Relaxed structures from a DFT study of the etch step (*N)2(*NH)Si(CH3) + H2O(g) → (*N)2Si(CH3)(OH)···*NH2 (H2O adding across the Si-N back bond (to *NH)) on β-Si3N4(0001) with 6.0 NH2 and 6.0 NH per nm²

They can include metastable forms, forms that only their symmetry keeps from distorting, and reference structures, such as a clean host or a free molecule. Many lattices were held, and may come from another functional. Learned potentials proposed many of the starting structures, and made any amorphous part.

A slab (1 C, 48 H, 68 N, 1 O and 45 Si atoms), relaxed in r2SCAN+rVV10 with the first 60 atoms held:
163
Lattice="13.1581 0 0 -6.5791 11.3953 0 0 0 25" pbc="T T F"
H 10.907 0.976 6
H 6.859 1.361 6
H 1.971 1.461 6
H 4.328 4.775 6
H 0.28 5.159 6
H 8.55 5.26 6
H -2.251 8.573 6
H 6.859 8.958 6
H 1.971 9.058 6
H 4.546 1.866 6.36
H -0.657 2.727 6.36
H 9.269 3.005 6.359
H -2.033 5.664 6.36
H 5.922 6.525 6.36
H 2.689 6.803 6.359
H 4.546 9.463 6.36
H -0.657 10.323 6.36
H -3.89 10.602 6.359
N 8.772 0 7.197
Si 10.487 0.212 7.197
Si 7.731 1.379 7.197
Si 1.52 2.207 7.197
N -0.203 2.392 7.197
N 4.609 2.426 7.197
N 8.752 2.779 7.197
N 2.193 3.798 7.197
Si 3.908 4.011 7.197
Si 1.152 5.177 7.197
Si 8.099 6.006 7.197
N -1.97 6.225 7.197
N 6.376 6.191 7.197
N 2.173 6.577 7.197
N -4.386 7.597 7.197
Si -2.672 7.809 7.197
Si 7.731 8.975 7.197
Si 1.52 9.804 7.197
N -0.203 9.989 7.197
N 4.609 10.023 7.197
N -4.406 10.375 7.197
N 4.386 0 8.649
N 10.985 1.02 8.649
N 1.97 1.372 8.649
N 6.783 1.406 8.649
Si 5.059 1.591 8.649
Si -1.152 2.42 8.649
Si 9.251 3.586 8.649
N -2.193 3.799 8.649
N 4.406 4.818 8.649
N 0.203 5.205 8.649
N 8.549 5.171 8.649
Si -1.52 5.389 8.649
Si 5.427 6.218 8.649
Si 2.672 7.384 8.649
N 4.386 7.597 8.649
N -2.173 8.617 8.649
N 1.97 8.969 8.649
N 6.782 9.003 8.649
Si 5.059 9.188 8.649
Si -1.152 10.017 8.649
Si -3.908 11.183 8.649
Si 10.494 0.199 10.099
Si 7.74 1.381 10.098
Si 1.506 2.207 10.105
N -0.221 2.39 10.097
N 4.618 2.414 10.097
N 8.758 2.789 10.094
N 2.192 3.798 10.127
Si 3.911 4 10.1
Si 1.161 5.19 10.1
Si 8.085 6.011 10.097
N -1.963 6.211 10.093
N 6.36 6.188 10.094
N 2.182 6.593 10.096
N -4.385 7.598 10.125
Si -2.665 7.798 10.1
Si 7.739 8.987 10.102
Si 1.507 9.801 10.107
N -0.218 9.989 10.092
N 4.622 10.01 10.097
N -4.399 10.389 10.093
N 2.197 11.392 10.126
Si 5.081 1.581 11.549
Si 9.243 3.607 11.544
N 8.54 5.183 11.549
N 10.984 1.005 11.555
N 1.95 1.374 11.56
N 6.798 1.399 11.55
Si -1.166 2.409 11.558
N 4.405 4.801 11.554
N 0.215 5.215 11.552
Si -1.503 5.388 11.553
Si 5.414 6.203 11.555
Si 2.666 7.406 11.56
N -2.169 8.599 11.552
N 1.952 8.977 11.563
N 6.8 9.005 11.556
Si 5.082 9.181 11.556
Si -1.163 10.003 11.552
Si -3.914 11.196 11.556
N 4.385 -0.001 11.65
N 10.961 3.8 11.652
N 4.388 7.596 11.653
N -0.169 2.436 12.95
N 4.59 2.467 12.928
N 8.712 2.739 12.92
N 6.421 6.204 12.938
N -2.01 6.256 12.935
N 2.177 6.518 12.937
N -0.157 10.005 12.926
N 4.588 10.061 12.936
N -4.41 10.319 12.93
Si 10.466 0.217 13.011
Si 7.718 1.352 13.017
Si 1.531 2.19 13.038
Si 3.893 4.025 13.017
Si 1.151 5.155 13.01
Si 8.118 6.013 13.008
Si -2.677 7.83 13.018
Si 7.722 8.961 13.027
Si 1.533 9.795 13.049
N 8.77 -0.001 13.17
N 2.195 3.789 13.163
N -4.38 7.595 13.177
H -0.469 3.176 13.59
H -2.395 5.619 13.632
H 2.938 6.465 13.615
H 6.094 6.902 13.609
H 4.427 1.851 13.714
H 9.306 2.952 13.711
H 4.298 9.432 13.68
H -3.697 10.323 13.657
H -0.541 10.598 13.657
H 11.922 1.377 14.409
N 4.328 4.914 14.43
N 0.146 5.08 14.419
N 8.654 5.172 14.437
N -2.228 8.716 14.432
N 6.747 8.834 14.439
N 11.001 0.952 14.5
N 6.755 1.311 14.452
N 1.948 9.01 14.501
H 5.296 5.166 14.569
H -0.489 5.856 14.562
H 1.841 8.011 14.58
H -1.241 8.853 14.608
C 1.877 1.318 14.657
H 6.225 2.129 14.715
H 8.143 4.329 14.668
H 6.075 9.532 14.728
H 1.234 0.445 14.781
H 2.906 0.988 14.825
H 10.372 1.625 14.919
H 8.692 5.781 15.246
H 7.232 8.464 15.245
H 2.621 9.393 15.155
H 7.189 0.869 15.25
H 3.872 4.636 15.288
H 0.654 4.868 15.268
H -2.711 8.429 15.274
H 1.637 2.047 15.442
H 4.42 10.993 15.624
O 4.36 10.122 16.109
H 4.463 10.335 17.04

A slab (1 C, 48 H, 68 N, 1 O and 45 Si atoms), relaxed in r2SCAN+rVV10 with the first 60 atoms held:
163
Lattice="13.1581 0 0 -6.5791 11.3953 0 0 0 25" pbc="T T F"
H 10.907 0.976 6
H 6.859 1.361 6
H 1.971 1.461 6
H 4.328 4.775 6
H 0.28 5.159 6
H 8.55 5.26 6
H -2.251 8.573 6
H 6.859 8.958 6
H 1.971 9.058 6
H 4.546 1.866 6.36
H -0.657 2.727 6.36
H 9.269 3.005 6.359
H -2.033 5.664 6.36
H 5.922 6.525 6.36
H 2.689 6.803 6.359
H 4.546 9.463 6.36
H -0.657 10.323 6.36
H -3.89 10.602 6.359
N 8.772 0 7.197
Si 10.487 0.212 7.197
Si 7.731 1.379 7.197
Si 1.52 2.207 7.197
N -0.203 2.392 7.197
N 4.609 2.426 7.197
N 8.752 2.779 7.197
N 2.193 3.798 7.197
Si 3.908 4.011 7.197
Si 1.152 5.177 7.197
Si 8.099 6.006 7.197
N -1.97 6.225 7.197
N 6.376 6.191 7.197
N 2.173 6.577 7.197
N -4.386 7.597 7.197
Si -2.672 7.809 7.197
Si 7.731 8.975 7.197
Si 1.52 9.804 7.197
N -0.203 9.989 7.197
N 4.609 10.023 7.197
N -4.406 10.375 7.197
N 4.386 0 8.649
N 10.985 1.02 8.649
N 1.97 1.372 8.649
N 6.783 1.406 8.649
Si 5.059 1.591 8.649
Si -1.152 2.42 8.649
Si 9.251 3.586 8.649
N -2.193 3.799 8.649
N 4.406 4.818 8.649
N 0.203 5.205 8.649
N 8.549 5.171 8.649
Si -1.52 5.389 8.649
Si 5.427 6.218 8.649
Si 2.672 7.384 8.649
N 4.386 7.597 8.649
N -2.173 8.617 8.649
N 1.97 8.969 8.649
N 6.782 9.003 8.649
Si 5.059 9.188 8.649
Si -1.152 10.017 8.649
Si -3.908 11.183 8.649
Si 10.506 0.197 10.111
Si 7.739 1.38 10.097
N -0.218 2.402 10.11
N 4.617 2.413 10.088
N 8.753 2.785 10.087
N 2.19 3.788 10.117
Si 3.906 3.996 10.097
Si 1.16 5.178 10.096
Si 8.074 6.008 10.1
N -1.97 6.22 10.08
N 6.351 6.179 10.1
N 2.177 6.585 10.088
N 8.768 7.596 10.133
Si -2.671 7.802 10.097
Si 7.74 8.99 10.099
Si 1.51 9.802 10.102
N -0.215 9.989 10.092
N 4.629 10.01 10.099
N -4.391 10.384 10.091
N 2.205 11.393 10.138
Si 1.52 2.19 10.15
N 6.8 1.412 11.549
Si 5.077 1.587 11.543
Si -1.215 2.447 11.513
Si 9.217 3.608 11.538
N 0.201 5.212 11.541
Si -1.512 5.402 11.531
Si 2.672 7.393 11.546
N 11.012 1.001 11.584
N 1.921 1.353 11.62
N 10.926 3.825 11.592
N 4.378 4.787 11.558
N 8.504 5.17 11.553
Si 5.399 6.177 11.562
N 4.389 7.584 11.636
N -2.157 8.586 11.554
N 1.95 8.965 11.553
N 6.804 9.011 11.557
Si 5.083 9.166 11.555
Si -1.163 10.001 11.55
Si -3.911 11.196 11.556
N -2.188 11.393 11.636
N 4.575 2.456 12.917
N 8.756 2.716 12.922
N -2.021 6.233 12.926
N 6.405 6.198 12.947
N 2.185 6.514 12.923
N -0.159 10.014 12.935
N 4.537 10.009 12.931
N -4.318 10.236 12.92
Si 10.48 0.187 13.035
Si 7.724 1.355 13.011
N -0.314 2.662 13.04
Si 3.794 3.98 12.997
Si 1.167 5.149 12.991
Si 8.097 5.982 13.024
Si -2.677 7.804 13.012
Si 7.744 8.915 13.007
Si 1.534 9.796 13.016
N 2.097 3.727 13.117
N 8.78 7.556 13.187
N 2.19 11.39 13.178
Si 1.422 1.978 13.251
H -0.432 3.624 13.391
H 4.258 1.801 13.621
H 9.472 2.771 13.641
H -2.433 5.596 13.608
H 2.948 6.446 13.6
H 6.063 6.872 13.634
H 4.099 9.373 13.598
H -3.545 10.156 13.582
H -0.501 10.692 13.616
O 0.432 0.595 13.728
H -0.905 2.137 13.707
H -5.558 11.222 13.756
N 6.728 1.307 14.423
N 4.245 4.899 14.399
N 0.14 5.142 14.39
N 8.658 5.14 14.431
N -2.224 8.695 14.423
N 6.731 8.882 14.404
N 2.093 8.96 14.418
N 10.984 1.006 14.479
H 5.229 5.092 14.53
H -0.485 5.922 14.54
H 1.802 7.999 14.541
H -1.242 8.905 14.542
H 6.055 9.632 14.485
H 6.088 2.075 14.575
H 8.268 4.221 14.594
H 11.906 0.71 14.8
C 2.395 1.687 14.893
H 2.722 0.649 15.034
H 10.309 1.028 15.23
H 3.218 2.36 15.151
H 0.587 4.833 15.243
H 7.194 1.031 15.277
H 3.803 4.614 15.262
H 8.609 5.701 15.272
H -2.645 8.371 15.283
H 7.229 8.746 15.274
H 2.055 9.482 15.282
H 1.621 1.844 15.657

A slab (1 C, 48 H, 68 N, 1 O and 45 Si atoms), relaxed in r2SCAN+rVV10 with the first 60 atoms held:
163
Lattice="13.1581 0 0 -6.5791 11.3953 0 0 0 25" pbc="T T F"
H 10.907 0.976 6
H 6.859 1.361 6
H 1.971 1.461 6
H 4.328 4.775 6
H 0.28 5.159 6
H 8.55 5.26 6
H -2.251 8.573 6
H 6.859 8.958 6
H 1.971 9.058 6
H 4.546 1.866 6.36
H -0.657 2.727 6.36
H 9.269 3.005 6.359
H -2.033 5.664 6.36
H 5.922 6.525 6.36
H 2.689 6.803 6.359
H 4.546 9.463 6.36
H -0.657 10.323 6.36
H -3.89 10.602 6.359
N 8.772 0 7.197
Si 10.487 0.212 7.197
Si 7.731 1.379 7.197
Si 1.52 2.207 7.197
N -0.203 2.392 7.197
N 4.609 2.426 7.197
N 8.752 2.779 7.197
N 2.193 3.798 7.197
Si 3.908 4.011 7.197
Si 1.152 5.177 7.197
Si 8.099 6.006 7.197
N -1.97 6.225 7.197
N 6.376 6.191 7.197
N 2.173 6.577 7.197
N -4.386 7.597 7.197
Si -2.672 7.809 7.197
Si 7.731 8.975 7.197
Si 1.52 9.804 7.197
N -0.203 9.989 7.197
N 4.609 10.023 7.197
N -4.406 10.375 7.197
N 4.386 0 8.649
N 10.985 1.02 8.649
N 1.97 1.372 8.649
N 6.783 1.406 8.649
Si 5.059 1.591 8.649
Si -1.152 2.42 8.649
Si 9.251 3.586 8.649
N -2.193 3.799 8.649
N 4.406 4.818 8.649
N 0.203 5.205 8.649
N 8.549 5.171 8.649
Si -1.52 5.389 8.649
Si 5.427 6.218 8.649
Si 2.672 7.384 8.649
N 4.386 7.597 8.649
N -2.173 8.617 8.649
N 1.97 8.969 8.649
N 6.782 9.003 8.649
Si 5.059 9.188 8.649
Si -1.152 10.017 8.649
Si -3.908 11.183 8.649
Si 10.505 0.196 10.109
Si 7.738 1.381 10.097
Si 1.518 2.19 10.146
N -0.221 2.404 10.111
N 4.615 2.413 10.089
N 8.754 2.785 10.087
N 2.189 3.786 10.117
Si 3.905 3.996 10.097
Si 1.159 5.178 10.096
Si 8.072 6.008 10.101
N -1.972 6.218 10.078
N 6.348 6.18 10.102
N 2.178 6.585 10.089
N 8.768 7.594 10.135
Si -2.67 7.801 10.098
Si 7.742 8.99 10.102
Si 1.51 9.8 10.103
N -0.211 9.989 10.09
N 4.63 10.01 10.102
N -4.388 10.379 10.082
N 2.206 11.393 10.141
N 6.799 1.42 11.55
Si 5.077 1.585 11.543
Si -1.226 2.461 11.508
Si 9.21 3.611 11.539
N 0.199 5.208 11.539
Si -1.514 5.409 11.532
Si 2.672 7.391 11.55
Si -1.16 9.995 11.549
Si -3.896 11.18 11.549
N 11.015 1.003 11.585
N 1.904 1.332 11.609
N 10.919 3.833 11.592
N 4.379 4.78 11.563
N 8.493 5.168 11.556
Si 5.397 6.174 11.567
N 4.39 7.585 11.643
N -2.141 8.574 11.551
N 1.954 8.965 11.555
N 6.81 9.027 11.568
Si 5.086 9.165 11.557
N -2.178 11.394 11.621
H 0.099 0.018 12.908
N 4.557 2.439 12.923
N 8.756 2.711 12.92
N -2.025 6.238 12.925
N 2.185 6.503 12.921
N -0.159 10.008 12.934
N 4.565 10.04 12.926
N -4.261 10.19 12.87
Si 10.457 0.196 13.034
Si 7.715 1.357 13.013
N -0.324 2.661 13.041
Si 3.783 3.967 12.998
Si 1.169 5.134 12.988
Si 8.092 5.981 13.03
N 6.399 6.2 12.955
Si -2.684 7.813 13.016
Si 7.765 8.933 13.024
Si 1.533 9.79 13.02
N 2.09 3.705 13.108
Si 1.394 1.939 13.23
N 8.776 7.548 13.194
N 2.177 11.389 13.177
H -0.429 3.627 13.391
H 4.238 1.783 13.627
H -2.433 5.599 13.607
H 2.943 6.441 13.603
H 6.057 6.881 13.634
H -3.579 10.237 13.621
H -0.511 10.67 13.625
O 0.433 0.497 13.674
H -0.919 2.141 13.707
H 9.453 2.795 13.653
H 4.236 9.409 13.656
N 6.725 1.316 14.426
N 4.234 4.884 14.402
N 0.139 5.131 14.386
N 8.646 5.127 14.433
N -2.212 8.676 14.439
N 6.762 8.898 14.432
N 2.093 8.959 14.422
N 10.964 1.012 14.483
H 5.216 5.089 14.529
H -0.481 5.915 14.535
H 1.807 7.998 14.547
H 6.08 2.079 14.578
H 8.236 4.219 14.607
H -1.225 8.856 14.564
H 6.267 9.763 14.611
H 11.871 0.698 14.823
C 2.26 1.638 14.906
H 2.626 0.611 15.007
H 10.278 1.054 15.223
H 3.037 2.346 15.202
H 0.582 4.816 15.239
H 7.184 1.032 15.28
H 3.797 4.597 15.267
H 8.62 5.694 15.272
H -2.639 8.343 15.293
H 7.292 8.645 15.258
H 2.055 9.482 15.286
H 1.453 1.725 15.647

A slab (1 C, 48 H, 68 N, 1 O and 45 Si atoms), relaxed in r2SCAN+rVV10 with the first 60 atoms held:
163
Lattice="13.1581 0 0 -6.5791 11.3953 0 0 0 25" pbc="T T F"
H 10.907 0.976 6
H 6.859 1.361 6
H 1.971 1.461 6
H 4.328 4.775 6
H 0.28 5.159 6
H 8.55 5.26 6
H -2.251 8.573 6
H 6.859 8.958 6
H 1.971 9.058 6
H 4.546 1.866 6.36
H -0.657 2.727 6.36
H 9.268 3.005 6.359
H -2.033 5.664 6.36
H 5.922 6.525 6.36
H 2.69 6.803 6.359
H 4.546 9.463 6.36
H -0.657 10.323 6.36
H -3.89 10.602 6.359
N 8.772 0 7.197
Si 10.487 0.212 7.197
Si 7.731 1.378 7.197
Si 1.52 2.207 7.197
N -0.203 2.392 7.197
N 4.609 2.426 7.197
N 8.752 2.779 7.197
N 2.193 3.798 7.197
Si 3.908 4.011 7.197
Si 1.152 5.177 7.197
Si 8.099 6.006 7.197
N -1.97 6.225 7.197
N 6.376 6.19 7.197
N 2.173 6.577 7.197
N -4.386 7.597 7.197
Si -2.672 7.809 7.197
Si 7.731 8.975 7.197
Si 1.52 9.804 7.197
N -0.203 9.989 7.197
N 4.609 10.023 7.197
N -4.406 10.375 7.197
N 4.386 0 8.649
N 10.985 1.02 8.649
N 1.97 1.372 8.649
N 6.782 1.406 8.649
Si 5.059 1.591 8.649
Si -1.152 2.42 8.649
Si 9.251 3.586 8.649
N -2.193 3.798 8.649
N 4.406 4.818 8.649
N 0.203 5.205 8.649
N 8.549 5.171 8.649
Si -1.52 5.39 8.649
Si 5.427 6.218 8.649
Si 2.672 7.384 8.649
N 4.386 7.597 8.649
N -2.173 8.617 8.649
N 1.97 8.969 8.649
N 6.782 9.003 8.649
Si 5.059 9.188 8.649
Si -1.152 10.017 8.649
Si -3.908 11.183 8.649
Si 10.506 0.197 10.111
Si 7.739 1.38 10.097
N -0.218 2.402 10.11
N 4.617 2.413 10.089
N 8.754 2.785 10.087
N 2.189 3.787 10.117
Si 3.905 3.996 10.097
Si 1.16 5.177 10.096
Si 8.074 6.008 10.1
N -1.97 6.221 10.08
N 6.351 6.179 10.1
N 2.177 6.585 10.088
N 8.768 7.596 10.132
Si -2.671 7.803 10.097
Si 7.74 8.99 10.099
Si 1.51 9.802 10.103
N -0.214 9.989 10.092
N 4.629 10.009 10.099
N -4.391 10.384 10.091
N 2.206 11.393 10.138
Si 1.519 2.19 10.151
N 6.8 1.411 11.549
Si 5.078 1.587 11.543
Si -1.215 2.447 11.513
Si 9.217 3.609 11.539
N 0.201 5.212 11.541
Si -1.513 5.402 11.531
Si 2.671 7.393 11.546
N 11.012 1.001 11.585
N 1.921 1.353 11.621
N 10.926 3.825 11.593
N 4.378 4.787 11.558
N 8.504 5.171 11.553
Si 5.399 6.177 11.563
N 4.389 7.583 11.637
N -2.157 8.586 11.555
N 1.95 8.965 11.553
N 6.804 9.011 11.558
Si 5.083 9.166 11.555
Si -1.162 10.001 11.551
Si -3.91 11.196 11.557
N -2.188 11.394 11.637
N 4.578 2.457 12.917
N 8.755 2.717 12.923
N -2.02 6.234 12.927
N 6.405 6.197 12.947
N 2.184 6.514 12.923
N -0.159 10.013 12.935
N 4.538 10.009 12.931
N -4.318 10.237 12.921
Si 10.48 0.187 13.036
Si 7.724 1.355 13.011
N -0.313 2.661 13.04
Si 3.795 3.98 12.997
Si 1.167 5.148 12.991
Si 8.097 5.983 13.025
Si -2.678 7.804 13.012
Si 7.744 8.915 13.007
Si 1.534 9.796 13.016
N 2.097 3.727 13.117
N 8.78 7.557 13.187
N 2.19 11.39 13.177
Si 1.426 1.979 13.253
H -0.432 3.622 13.391
H 4.264 1.803 13.624
H 9.469 2.774 13.643
H -2.432 5.597 13.608
H 2.946 6.447 13.601
H 6.062 6.87 13.634
H 4.101 9.373 13.599
H -3.544 10.155 13.581
H -0.501 10.69 13.617
O 0.436 0.598 13.739
H -0.903 2.135 13.706
H -5.554 11.224 13.768
N 6.73 1.306 14.424
N 4.245 4.898 14.4
N 0.141 5.141 14.391
N 8.657 5.142 14.432
N -2.225 8.695 14.423
N 6.732 8.883 14.404
N 2.092 8.961 14.419
N 10.984 1.005 14.479
H 5.23 5.088 14.534
H -0.482 5.922 14.543
H 1.801 8.001 14.546
H -1.243 8.902 14.548
H 6.059 9.634 14.49
H 6.093 2.074 14.584
H 8.265 4.225 14.602
H 11.907 0.711 14.8
C 2.404 1.689 14.893
H 2.733 0.652 15.034
H 3.228 2.363 15.147
H 10.31 1.031 15.231
H 0.589 4.83 15.243
H 7.193 1.018 15.275
H 3.801 4.612 15.262
H 8.617 5.707 15.272
H -2.652 8.376 15.283
H 7.229 8.74 15.274
H 2.063 9.487 15.282
H 1.632 1.848 15.66
